Relaxed crystal structures

Ti2GeO5 (P4/nmm), relaxed in r2SCAN+U:
{"group": "P4/nmm", "origin": 2, "cell": {"a": 5.201, "c": 9.34}, "sites": [["Ti", "4f", 0.75, 0.25, 0.1928], ["Ge", "2c", 0.25, 0.25, 0.3624], ["O", "2a", 0.75, 0.25, 0], ["O", "8j", 0.0099, 0.0099, 0.2538]]}

Ti2GeO5 (P-3), relaxed in r2SCAN+U:
{"group": "P-3", "cell": {"a": 4.976, "c": 28.933}, "sites": [["Ti", "2d", "1/3", "2/3", 0.0029], ["Ti", "2c", 0, 0, 0.2323], ["Ti", "2d", "2/3", "1/3", 0.2357], ["Ti", "2d", "1/3", "2/3", 0.3085], ["Ti", "2c", 0, 0, 0.3813], ["Ti", "2d", "2/3", "1/3", 0.3847], ["Ge", "2c", 0, 0, 0.0705], ["Ge", "2d", "1/3", "2/3", 0.1638], ["Ge", "2d", "1/3", "2/3", 0.4532], ["O", "6g", 0.3399, 0.0014, 0.0367], ["O", "6g", 0.9912, 0.6657, 0.197], ["O", "6g", 0.6641, 0.6671, 0.2697], ["O", "6g", 0.0025, 0.6662, 0.3473], ["O", "6g", 0.6755, 0.6676, 0.42]]}

Ti2GeO5 (Imma), relaxed in r2SCAN+U:
{"group": "Imma", "cell": {"a": 3.79, "b": 3.864, "c": 26.515}, "sites": [["Ge", "4e", 0, 0.25, 0.026], ["Ti", "4e", 0.5, 0.25, 0.1162], ["Ti", "4e", 0.5, 0.75, 0.2047], ["O", "4e", 0, 0.25, 0.097], ["O", "4e", 0.5, 0.25, 0.0429], ["O", "4e", 0.5, 0.25, 0.1905], ["O", "4e", 0.5, 0.75, 0.1308], ["O", "4e", 0.5, 0.75, 0.2801]]}

Ti2GeO5 (Imma), relaxed in r2SCAN+U:
{"group": "Imma", "cell": {"a": 3.777, "b": 3.783, "c": 133.962}, "sites": [["Ge", "4e", 0, 0.25, 0.0055], ["Ge", "4e", 0.5, 0.25, 0.0163], ["Ge", "4e", 0.5, 0.75, 0.0271], ["O", "4e", 0.5, 0.75, 0.0411], ["Ti", "4e", 0, 0.75, 0.045], ["O", "4e", 0, 0.75, 0.0304], ["O", "4e", 0, 0.75, 0.0599], ["Ti", "4e", 0, 0.25, 0.063], ["O", "4e", 0, 0.25, 0.0481], ["O", "4e", 0, 0.25, 0.0778], ["Ti", "4e", 0.5, 0.25, 0.0811], ["O", "4e", 0.5, 0.25, 0.0661], ["O", "4e", 0.5, 0.25, 0.0958], ["Ge", "4e", 0.5, 0.75, 0.0985], ["O", "4e", 0.5, 0.75, 0.0846], ["O", "4e", 0.5, 0.75, 0.1125], ["Ti", "4e", 0, 0.75, 0.116], ["O", "4e", 0, 0.75, 0.1012], ["O", "4e", 0, 0.75, 0.1309], ["Ti", "4e", 0, 0.25, 0.134], ["O", "4e", 0, 0.25, 0.1192], ["O", "4e", 0, 0.25, 0.1489], ["Ti", "4e", 0.5, 0.25, 0.152], ["O", "4e", 0.5, 0.25, 0.1371], ["O", "4e", 0.5, 0.25, 0.1669], ["Ti", "4e", 0.5, 0.75, 0.17], ["O", "4e", 0.5, 0.75, 0.1551], ["O", "4e", 0.5, 0.75, 0.1848], ["Ti", "4e", 0, 0.75, 0.188], ["O", "4e", 0, 0.75, 0.1731], ["O", "4e", 0, 0.75, 0.2028], ["Ge", "4e", 0, 0.25, 0.2055], ["O", "4e", 0, 0.25, 0.1916], ["O", "4e", 0, 0.25, 0.2194], ["Ti", "4e", 0.5, 0.25, 0.223], ["O", "4e", 0.5, 0.25, 0.2082], ["O", "4e", 0.5, 0.25, 0.2379], ["Ti", "4e", 0.5, 0.75, 0.241], ["O", "4e", 0.5, 0.75, 0.2262], ["O", "4e", 0.5, 0.75, 0.2559]]}

Ti2GeO5 (Pca21), relaxed in r2SCAN+U:
{"group": "Pca2_1", "cell": {"a": 5.504, "b": 13.976, "c": 4.923}, "sites": [["Ti", "4a", 0.4216, 0.0812, 0.2518], ["Ti", "4a", 0.9199, 0.2439, 0.25], ["Ge", "4a", 0.4227, 0.4017, 0.2516], ["O", "4a", 0.1321, 0.007, 0.4201], ["O", "4a", 0.1322, 0.1558, 0.0817], ["O", "4a", 0.6307, 0.1698, 0.082], ["O", "4a", 0.6371, 0.3172, 0.4219], ["O", "4a", 0.1363, 0.336, 0.4116]]}

Ti2GeO5 (Pca21), relaxed in r2SCAN+U:
{"group": "Pca2_1", "cell": {"a": 5.462, "b": 14.165, "c": 5.082}, "sites": [["Ti", "4a", 0.5922, 0.0792, 0.863], ["Ti", "4a", 0.4106, 0.2485, 0.1339], ["Ge", "4a", 0.9142, 0.4027, 0.13], ["O", "4a", 0.6151, 0.0119, 0.5352], ["O", "4a", 0.6496, 0.156, 0.1844], ["O", "4a", 0.3514, 0.1717, 0.8168], ["O", "4a", 0.3765, 0.3162, 0.4642], ["O", "4a", 0.8714, 0.3399, 0.4668]]}

Ti2GeO5 (P21/c), relaxed in r2SCAN+U:
{"group": "P2_1/c", "cell": {"a": 15.187, "b": 4.601, "c": 5.469, "beta": 89.23}, "sites": [["Ti", "4e", 0.0823, -0.0036, 0.8497], ["Ti", "4e", 0.2456, 0.0053, 0.5487], ["Ge", "4e", 0.4066, 0.9851, 0.2342], ["O", "4e", 0.1318, 0.3051, 0.0628], ["O", "4e", 0.0321, 0.6944, 0.6372], ["O", "4e", 0.2962, 0.3071, 0.7616], ["O", "4e", 0.1965, 0.6939, 0.3363], ["O", "4e", 0.3614, 0.6927, 0.0312]]}

Ti2GeO5 (P21/c), relaxed in r2SCAN+U:
{"group": "P2_1/c", "cell": {"a": 15.025, "b": 4.563, "c": 5.501, "beta": 94.45}, "sites": [["Ti", "4e", 0.0823, -0.004, 0.1901], ["Ti", "4e", 0.2449, 0.0069, 0.8736], ["Ge", "4e", 0.4067, 0.9843, 0.2433], ["O", "4e", 0.137, 0.2692, 0.4118], ["O", "4e", 0.0265, 0.7265, 0.387], ["O", "4e", 0.3008, 0.2797, 0.6803], ["O", "4e", 0.1905, 0.7309, 0.6547], ["O", "4e", 0.3567, 0.7121, 0.4532]]}

Ti2GeO5 (P21/c), relaxed in r2SCAN+U:
{"group": "P2_1/c", "cell": {"a": 14.215, "b": 5.316, "c": 5.48, "beta": 86.77}, "sites": [["Ti", "4e", 0.083, 0.6188, 0.3546], ["Ti", "4e", 0.2499, 0.1155, 0.5594], ["Ge", "4e", 0.4123, 0.6064, 0.7539], ["O", "4e", 0.1507, 0.6254, 0.0273], ["O", "4e", 0.0138, 0.6287, 0.6804], ["O", "4e", 0.3224, 0.1528, 0.2424], ["O", "4e", 0.1814, 0.127, 0.8914], ["O", "4e", 0.3441, 0.6634, 0.064]]}

Ti2GeO5 (Pnma), relaxed in r2SCAN+U:
{"group": "Pbnm", "cell": {"a": 3.91, "b": 9.617, "c": 9.821}, "sites": [["Ge", "4c", 0.4045, 0.0703, 0.25], ["Ti", "8d", 0.0291, 0.1459, 0.5617], ["O", "4c", 0.4828, 0.2803, 0.25], ["O", "8d", 0.0547, 0.0444, 0.1141], ["O", "8d", 0.0146, 0.3237, 0.0372]]}

Ti2GeO5 (P21/c), relaxed in r2SCAN+U:
{"group": "P2_1/c", "cell": {"a": 30.392, "b": 4.599, "c": 5.468, "beta": 89.24}, "sites": [["Ti", "2a", 0, 0, 0], ["Ti", "2b", 0.5, 0, 0], ["Ti", "4e", 0.582, 0.0009, 0.6995], ["Ti", "4e", 0.6641, -0.0022, 0.3991], ["Ti", "4e", 0.7458, 0.0045, 0.0986], ["Ge", "4e", 0.08, 0.9882, 0.684], ["Ge", "4e", 0.8262, 0.9858, 0.784], ["O", "4e", 0.0247, 0.308, 0.2123], ["O", "4e", 0.0579, 0.692, 0.4822], ["O", "4e", 0.525, 0.305, 0.2131], ["O", "4e", 0.607, 0.3053, 0.9127], ["O", "4e", 0.6889, 0.305, 0.6124], ["O", "4e", 0.7711, 0.3069, 0.3115], ["O", "4e", 0.557, 0.6949, 0.4866], ["O", "4e", 0.6391, 0.6948, 0.1866], ["O", "4e", 0.7212, 0.6939, 0.886], ["O", "4e", 0.8037, 0.6928, 0.581]]}

Ti2GeO5 (P21/c), relaxed in r2SCAN+U+rVV10:
{"group": "P2_1/c", "cell": {"a": 14.961, "b": 4.58, "c": 5.458, "beta": 89.06}, "sites": [["Ti", "4e", 0.0835, -0.0034, 0.849], ["Ti", "4e", 0.2492, 0.0051, 0.5463], ["Ge", "4e", 0.4127, 0.9857, 0.2301], ["O", "4e", 0.1337, 0.3044, 0.0614], ["O", "4e", 0.0325, 0.6952, 0.6368], ["O", "4e", 0.3006, 0.3062, 0.7586], ["O", "4e", 0.1993, 0.6948, 0.334], ["O", "4e", 0.3667, 0.6942, 0.0263]]}

Ti2GeO5 (Imma), relaxed in r2SCAN+U+rVV10:
{"group": "Imma", "cell": {"a": 3.783, "b": 3.791, "c": 132.255}, "sites": [["Ge", "4e", 0, 0.25, 0.0056], ["Ge", "4e", 0.5, 0.25, 0.0165], ["Ge", "4e", 0.5, 0.75, 0.0273], ["O", "4e", 0.5, 0.75, 0.0414], ["Ge", "4e", 0, 0.75, 0.0444], ["O", "4e", 0, 0.75, 0.0305], ["O", "4e", 0, 0.75, 0.0584], ["Ge", "4e", 0, 0.25, 0.061], ["O", "4e", 0, 0.25, 0.047], ["O", "4e", 0, 0.25, 0.0751], ["Ti", "4e", 0.5, 0.25, 0.0787], ["O", "4e", 0.5, 0.25, 0.0637], ["O", "4e", 0.5, 0.25, 0.0936], ["Ti", "4e", 0.5, 0.75, 0.0968], ["O", "4e", 0.5, 0.75, 0.0818], ["O", "4e", 0.5, 0.75, 0.1117], ["Ti", "4e", 0, 0.75, 0.1148], ["O", "4e", 0, 0.75, 0.0997], ["O", "4e", 0, 0.75, 0.1298], ["Ti", "4e", 0, 0.25, 0.1328], ["O", "4e", 0, 0.25, 0.1178], ["O", "4e", 0, 0.25, 0.1478], ["Ti", "4e", 0.5, 0.25, 0.1509], ["O", "4e", 0.5, 0.25, 0.1358], ["O", "4e", 0.5, 0.25, 0.1658], ["Ti", "4e", 0.5, 0.75, 0.1689], ["O", "4e", 0.5, 0.75, 0.1539], ["O", "4e", 0.5, 0.75, 0.1839], ["Ti", "4e", 0, 0.75, 0.1869], ["O", "4e", 0, 0.75, 0.1719], ["O", "4e", 0, 0.75, 0.2019], ["Ti", "4e", 0, 0.25, 0.2049], ["O", "4e", 0, 0.25, 0.1899], ["O", "4e", 0, 0.25, 0.2199], ["Ti", "4e", 0.5, 0.25, 0.223], ["O", "4e", 0.5, 0.25, 0.208], ["O", "4e", 0.5, 0.25, 0.2379], ["Ti", "4e", 0.5, 0.75, 0.241], ["O", "4e", 0.5, 0.75, 0.226], ["O", "4e", 0.5, 0.75, 0.256]]}

Ti2GeO5 (Pbca), relaxed in r2SCAN+U:
{"group": "Pbca", "cell": {"a": 30.559, "b": 4.602, "c": 5.466}, "sites": [["Ti", "8c", 0.0409, 0.9964, 0.8527], ["Ti", "8c", 0.1221, 0.0052, 0.5577], ["Ge", "8c", 0.2021, 0.9851, 0.2496], ["O", "8c", 0.0655, 0.305, 0.0677], ["O", "8c", 0.016, 0.6945, 0.6384], ["O", "8c", 0.1473, 0.3068, 0.7728], ["O", "8c", 0.0976, 0.694, 0.3435], ["O", "8c", 0.1795, 0.6932, 0.0445]]}
